Relaxed structures from a DFT study of these cases:
- a regular Si-Si bond with added H near the interface of SiO2 on Si(001)
- a regular Si-Si bond near the interface of SiO2 on Si(001)

They can include metastable forms and reference structures, such as a clean host or a free molecule. Learned potentials proposed many of the starting structures, and made any amorphous part.

A periodic cell (H7O86Si166, charge -1), relaxed in HSE06:
259
Lattice="12.1738 0 0 0 12.1738 0 -0.3008 0.1299 29.8115" pbc="T T T"
O 0.997 8.332 0.029
O 6.014 6.091 0.143
Si 9.37 11.296 0.159
O 3.748 1.365 0.292
Si 2.481 8.964 0.433
O 10.391 10.066 0.423
Si 2.202 0.932 0.619
Si 9.525 3.311 0.629
Si 5.237 1.924 0.653
Si 4.522 5.571 0.654
Si 7.511 6.606 0.725
Si 11.758 7.675 0.66
Si 7.139 10.601 0.679
Si 11.974 3.917 0.856
O 10.023 0.214 1.142
Si 2.322 10.99 1.72
Si 3.553 7.361 1.843
Si 6.133 0.135 1.927
Si 10.908 9.456 1.883
Si 1.183 2.486 2.045
Si 8.503 4.926 2.028
Si -0.009 5.893 2.038
Si 7.239 8.604 1.951
Si 9.716 1.501 2.121
Si 4.875 3.746 2.064
Si 0.503 10.439 3.167
Si 4.199 11.595 3.153
Si 1.804 6.696 3.294
Si 5.359 8.034 3.252
Si 9.069 9.13 3.336
Si 7.868 0.761 3.389
Si 3.001 3.159 3.355
Si 6.705 4.306 3.395
Si 10.283 5.597 3.391
Si 11.585 1.851 3.455
Si 3.59 1.24 4.592
Si 6.029 6.193 4.633
Si 1.149 8.595 4.563
Si 4.779 9.836 4.63
Si 8.463 11.02 4.641
Si 10.903 3.731 4.705
Si 2.407 4.951 4.732
Si 12.121 12.157 4.707
Si 7.235 2.506 4.784
Si 9.684 7.379 4.763
Si 1.789 0.638 6.006
Si 5.376 1.853 6.033
Si 0.553 4.341 6.048
Si 4.241 5.558 6.043
Si 11.547 8.004 6.029
Si 2.955 9.199 5.979
Si 6.629 10.405 5.998
Si 10.275 11.588 6.04
Si 9.09 3.107 6.076
Si 7.83 6.767 6.053
Si 6.019 0.042 7.384
Si 9.691 1.26 7.392
Si 1.164 2.483 7.362
Si 4.806 3.7 7.381
Si 8.451 4.933 7.409
Si -0.045 6.166 7.392
Si 3.595 7.386 7.374
Si 7.228 8.591 7.398
Si 10.897 9.79 7.415
Si 2.376 11.005 7.381
Si 7.851 0.663 8.734
Si 11.516 1.884 8.736
Si 2.981 3.102 8.731
Si 10.295 5.546 8.742
Si 1.78 6.755 8.743
Si 4.194 11.604 8.743
Si 6.625 4.3 8.755
Si 5.414 7.97 8.76
Si 9.063 9.169 8.765
Si 0.549 10.424 8.753
Si -0.056 0.082 10.111
Si 3.583 1.273 10.087
Si 7.254 2.483 10.108
Si 10.916 3.716 10.099
Si 2.393 4.922 10.101
Si 6.006 6.12 10.123
Si 9.656 7.327 10.125
Si 1.142 8.576 10.083
Si 4.803 9.793 10.108
Si 8.457 11.02 10.096
Si 5.412 1.869 11.44
Si 11.497 7.947 11.445
Si 2.966 9.16 11.432
Si 10.279 11.649 11.449
Si 1.766 0.685 11.473
Si 9.082 3.123 11.458
Si 0.588 4.297 11.461
Si 4.189 5.516 11.508
Si 7.835 6.697 11.498
Si 6.628 10.421 11.451
Si 6.014 0.072 12.819
Si 9.695 1.317 12.814
Si 4.822 3.659 12.841
Si -0.018 6.12 12.796
Si 3.547 7.366 12.839
Si 7.204 8.569 12.771
Si 10.851 9.786 12.754
Si 2.349 10.982 12.756
Si 1.204 2.505 12.883
Si 8.46 4.88 12.91
Si 5.39 7.995 14.146
Si 9.006 9.217 14.099
Si 0.518 10.338 14.075
Si 4.156 11.572 14.116
Si 7.844 0.766 14.155
Si 11.512 1.919 14.2
Si 10.373 5.525 14.172
Si 1.752 6.712 14.235
Si 3.066 3.031 14.28
Si 6.592 4.238 14.272
Si 9.734 7.419 15.412
Si 8.386 11.079 15.422
Si -0.086 12.164 15.401
Si 5.989 6.181 15.473
Si 1.07 8.558 15.545
Si 4.789 9.799 15.526
Si 3.603 1.113 15.617
Si 10.938 3.725 15.627
Si 2.513 4.911 15.593
Si 7.157 2.403 15.745
Si 7.958 6.61 16.628
Si 10.299 11.442 16.706
Si 1.788 0.108 16.789
Si 2.853 9.364 16.802
Si 6.455 10.934 16.757
Si 8.899 3.572 16.874
Si 0.698 4.326 16.924
Si 11.266 8.468 16.866
Si 5.543 1.043 16.995
Si 4.321 5.588 17
O 8.309 5.085 17.105
O 10.758 9.964 17.237
O 2.345 10.831 17.303
O 0.408 5.767 17.62
H 4.808 4.361 17.696
H 10.05 0.147 17.879
O 7.862 7.642 17.888
O 3.102 8.434 18.143
O 1.267 0.759 18.189
O 1.077 3.339 18.17
O 6.891 10.164 18.154
O 9.227 3.126 18.417
O 11.352 7.843 18.372
Si 4.166 7.308 18.644
Si 11.707 6.35 18.841
Si 7.046 8.686 18.799
Si 1.593 2.081 19.036
O 10.366 5.48 18.995
O 5.561 8.073 18.957
Si 4.609 1.307 19.211
O 3.203 2.158 19.241
Si 9.67 4.157 19.594
O 4.322 11.993 19.831
O 3.737 6.726 20.123
O 5.631 2.089 20.194
O 0.399 6.345 20.182
O 7.852 8.827 20.187
O 0.783 1.976 20.434
O 10.765 3.409 20.475
O 8.41 4.635 20.453
H 2.139 10.973 20.622
O 6.082 5.714 20.808
O 10.591 0.872 21.131
O 7.993 1.426 21.098
H 2.389 7.963 21.092
Si 3.466 11.369 21.088
Si 11.537 2.195 21.174
O 8.754 11.121 21.151
Si 4.712 6.351 21.386
Si 6.547 1.996 21.521
Si 7.27 4.904 21.54
Si 8.132 9.68 21.532
Si 9.125 0.422 21.666
Si 0.522 6.952 21.669
O 1.688 8.063 21.741
O 4.21 10.091 21.738
O 6.725 3.49 22.105
O 11.302 7.635 22.079
O 3.342 0.337 22.229
O 5.062 7.688 22.208
O 3.997 5.233 22.298
O 6.725 9.808 22.299
O 9.173 8.985 22.526
O 0.792 5.69 22.639
Si 5.252 9.238 22.618
O 5.85 1.062 22.654
O 11.775 2.649 22.705
O 7.761 5.791 22.798
O 3.892 2.68 23.141
Si 4.325 1.134 23.227
O 9.957 4.545 23.215
O 9.056 0.521 23.277
Si 10.365 8.2 23.251
Si 3.869 4.224 23.558
Si 11.005 3.496 23.851
Si 8.936 5.601 23.897
O 9.712 6.997 24.121
Si 1.081 5.305 24.171
O 11.255 9.118 24.247
O 5.045 9.384 24.221
O 2.45 4.485 24.259
O 11.313 0.224 24.49
Si 9.863 0.916 24.613
O 5.035 4.496 24.648
O 4.227 0.483 24.709
O -0.087 4.321 24.718
O 10.12 2.502 24.756
O 1.163 6.653 25.035
O 1.7 11.985 24.998
O 4.838 7.018 25.172
O 8.378 5.031 25.29
Si 5.467 8.468 25.498
Si 0.226 12.14 25.644
O 7.085 8.447 25.685
Si 3.086 12.27 25.797
O 9.071 0.426 25.902
Si 4.943 5.565 25.863
Si 11.183 9.347 25.86
O 9.601 9.382 26.149
O -0.241 10.723 26.311
Si 1.143 7.35 26.492
O 2.282 8.497 26.526
O 0.317 1.287 26.611
O 11.891 8.11 26.639
O 3.66 5.19 26.741
Si 8.09 9.251 26.685
O 3.337 10.975 26.718
O 2.897 1.352 26.802
Si 7.773 5.053 26.792
O 6.265 5.626 26.762
O 7.471 10.737 26.809
O 4.828 8.948 26.906
Si 8.219 12.121 27.174
Si 3.337 9.463 27.277
O 7.588 3.57 27.379
Si 1.547 1.903 27.523
O 7.11 1.037 27.566
O 1.404 6.178 27.589
O 1.765 3.521 27.653
O 8.723 6.017 27.669
Si 2.493 4.979 27.832
O 8.186 8.537 28.123
Si 7.115 2.419 28.415
O 9.223 11.865 28.412
Si 8.762 7.176 28.825
O 1.223 1.212 28.948
O 3.025 9.399 28.861
O 5.619 2.556 29.048
H 9.439 4.217 29.175
H 6.076 10.516 29.232
H 0.029 4.326 29.305
O 3.213 5.185 29.266
O 10.301 7.405 29.344
O 8.124 2.357 29.651
